Relaxed structures from a DFT study of N on Si's site next to interstitial C in Si (Fd-3m)

They can include metastable forms, forms that only their symmetry keeps from distorting, and reference structures, such as a clean host or a free molecule. Many lattices were held, and may come from another functional. Learned potentials proposed many of the starting structures, and made any amorphous part.

A supercell with the defect (1 C, 1 N and 215 Si atoms, charge -1), relaxed in r2SCAN:
217
Lattice="16.3327 0 0 0 0 16.3327 0 -16.3327 0" pbc="T T T"
Si 6.905 -16.244 0.595
Si 3.351 -12.936 0.647
Si 0.664 -15.654 0.683
Si 11.579 -15.655 0.681
Si 8.936 -12.891 0.694
Si 14.286 -12.926 0.681
Si 0.674 -10.2 0.674
Si 6.128 -10.225 0.678
Si 11.592 -10.186 0.682
Si 3.417 -7.477 0.677
Si 8.839 -7.481 0.684
Si 14.285 -7.467 0.686
Si 0.677 -4.77 0.685
Si 6.13 -4.745 0.677
Si 11.541 -4.736 0.69
Si 3.329 -2.073 0.711
Si 14.287 -2.046 0.685
N 5.22 -15.788 0.791
Si 8.718 -1.882 0.884
Si 4.62 -14.503 1.855
Si 15.644 -14.291 2.044
Si 2.028 -11.572 2.033
Si 7.483 -11.611 2.021
Si 12.911 -11.586 2.047
Si 4.773 -8.85 2.035
Si 10.194 -8.858 2.039
Si 15.656 -8.832 2.041
Si 2.087 -6.087 2.041
Si 7.488 -6.108 2.044
Si 12.904 -6.115 2.044
Si 15.638 -3.418 2.046
Si 4.865 -3.29 2.024
Si 12.931 -0.685 2.049
Si 10.174 -14.362 2.057
Si 10.197 -3.355 2.058
Si 1.987 -0.705 2.07
C 7.686 -0.744 2.159
Si 6.093 -13.109 3.223
Si 6.389 -1.829 3.215
Si 8.746 -15.875 3.276
Si 3.348 -15.676 3.421
Si 14.288 -15.655 3.41
Si 11.543 -12.974 3.409
Si 0.675 -12.932 3.403
Si 3.413 -10.231 3.384
Si 8.828 -10.235 3.395
Si 14.288 -10.212 3.401
Si 0.715 -7.473 3.396
Si 6.13 -7.483 3.4
Si 11.556 -7.496 3.402
Si 8.866 -4.758 3.405
Si 14.286 -4.781 3.411
Si 3.474 -4.691 3.387
Si 0.643 -2.059 3.426
Si 11.596 -2.06 3.427
Si 7.479 -14.389 4.651
Si 4.782 -11.674 4.656
Si 7.511 -3.335 4.699
Si 4.853 -0.666 4.663
Si 10.207 -0.697 4.74
Si 2.023 -14.295 4.773
Si 12.932 -14.294 4.772
Si 10.201 -11.586 4.755
Si 15.653 -11.567 4.764
Si 2.065 -8.855 4.754
Si 7.485 -8.858 4.757
Si 12.928 -8.849 4.761
Si 4.779 -6.103 4.754
Si 10.206 -6.13 4.767
Si 15.67 -6.131 4.761
Si 2.061 -3.394 4.757
Si 12.944 -3.417 4.784
Si 15.633 -0.686 4.785
Si 0.678 -15.66 6.131
Si 6.128 -15.653 6.105
Si 11.554 -15.659 6.111
Si 8.821 -12.986 6.052
Si 3.412 -12.942 6.103
Si 14.295 -12.931 6.129
Si 6.116 -10.27 6.061
Si 0.689 -10.206 6.121
Si 11.562 -10.216 6.118
Si 3.419 -7.481 6.113
Si 8.842 -7.49 6.125
Si 14.295 -7.488 6.122
Si 0.697 -4.761 6.122
Si 11.566 -4.772 6.134
Si 6.145 -4.717 6.082
Si 3.467 -2.029 6.065
Si 8.865 -2.046 6.127
Si 14.283 -2.049 6.152
Si 7.484 -11.605 7.443
Si 4.779 -8.873 7.448
Si 4.771 -14.296 7.476
Si 10.186 -14.301 7.463
Si 15.66 -14.293 7.489
Si 2.061 -11.57 7.472
Si 12.927 -11.57 7.484
Si 10.206 -8.85 7.484
Si 15.657 -8.847 7.483
Si 2.055 -6.125 7.485
Si 7.488 -6.1 7.468
Si 12.935 -6.126 7.489
Si 4.779 -3.392 7.471
Si 10.207 -3.409 7.498
Si 15.669 -3.402 7.493
Si 2.084 -0.681 7.456
Si 7.487 -0.682 7.476
Si 12.907 -0.684 7.493
Si 3.417 -15.654 8.847
Si 8.838 -15.655 8.849
Si 14.291 -15.656 8.835
Si 0.699 -12.931 8.843
Si 6.126 -12.935 8.843
Si 11.548 -12.935 8.829
Si 3.414 -10.206 8.84
Si 8.834 -10.223 8.823
Si 14.291 -10.208 8.844
Si 0.684 -7.483 8.844
Si 6.126 -7.488 8.827
Si 11.567 -7.486 8.849
Si 3.417 -4.757 8.842
Si 0.712 -2.039 8.837
Si 8.838 -4.757 8.864
Si 14.294 -4.76 8.851
Si 6.129 -2.037 8.852
Si 11.549 -2.041 8.868
Si 2.058 -14.292 10.214
Si 7.481 -14.294 10.216
Si 12.929 -14.292 10.178
Si 4.77 -11.569 10.209
Si 10.196 -11.567 10.199
Si 15.663 -11.566 10.197
Si 7.486 -8.852 10.207
Si 2.051 -8.84 10.2
Si 12.931 -8.844 10.208
Si 4.78 -6.112 10.213
Si 10.205 -6.122 10.214
Si 15.656 -6.121 10.21
Si 2.064 -3.394 10.216
Si 7.481 -3.39 10.234
Si 12.924 -3.401 10.215
Si 4.773 -0.677 10.223
Si 10.182 -0.68 10.232
Si 15.656 -0.682 10.199
Si 11.589 -15.654 11.548
Si 14.28 -12.923 11.544
Si 6.128 -15.653 11.599
Si 0.677 -15.65 11.564
Si 3.419 -12.931 11.587
Si 8.85 -12.933 11.572
Si 0.687 -10.2 11.562
Si 6.137 -10.231 11.591
Si 11.558 -10.2 11.563
Si 3.413 -7.481 11.565
Si 8.832 -7.466 11.58
Si 14.29 -7.48 11.571
Si 0.69 -4.76 11.568
Si 11.554 -4.753 11.584
Si 6.106 -4.725 11.609
Si 3.42 -2.041 11.594
Si 8.811 -2.021 11.622
Si 14.285 -2.04 11.576
Si 10.261 -14.276 12.897
Si 15.629 -14.287 12.908
Si 2.04 -11.564 12.927
Si 12.939 -11.549 12.916
Si 4.771 -8.847 12.93
Si 10.196 -8.838 12.931
Si 15.664 -8.833 12.927
Si 2.065 -6.108 12.932
Si 12.923 -6.12 12.933
Si 15.651 -3.404 12.928
Si 2.028 -0.684 12.926
Si 12.908 -0.686 12.95
Si 4.77 -14.296 12.968
Si 7.485 -11.617 12.978
Si 7.48 -6.086 12.954
Si 10.189 -3.394 12.958
Si 4.812 -3.304 13.015
Si 7.477 -0.638 13.013
Si 14.286 -15.653 14.288
Si 3.328 -15.614 14.289
Si 8.94 -15.621 14.27
Si 0.626 -12.897 14.266
Si 11.596 -12.915 14.28
Si 3.417 -10.22 14.293
Si 8.849 -10.213 14.298
Si 14.279 -10.174 14.285
Si 0.699 -7.477 14.29
Si 6.126 -7.478 14.293
Si 11.543 -7.461 14.298
Si 14.291 -4.765 14.294
Si 3.424 -4.735 14.284
Si 0.674 -2.044 14.293
Si 11.537 -2.043 14.339
Si 6.163 -13.02 14.39
Si 8.802 -4.696 14.35
Si 6.084 -1.829 14.52
Si 1.962 -14.253 15.622
Si 10.256 -11.54 15.646
Si 15.623 -11.541 15.647
Si 2.022 -3.422 15.646
Si 7.668 -14.332 15.727
Si 12.934 -14.289 15.651
Si 4.77 -11.598 15.658
Si 2.055 -8.847 15.652
Si 7.484 -8.848 15.653
Si 12.925 -8.812 15.652
Si 4.771 -6.106 15.651
Si 10.181 -6.094 15.66
Si 15.656 -6.127 15.654
Si 12.927 -3.406 15.658
Si 10.168 -0.681 15.719
Si 15.644 -0.683 15.652
Si 7.469 -3.281 15.754
Si 4.567 -0.515 15.846
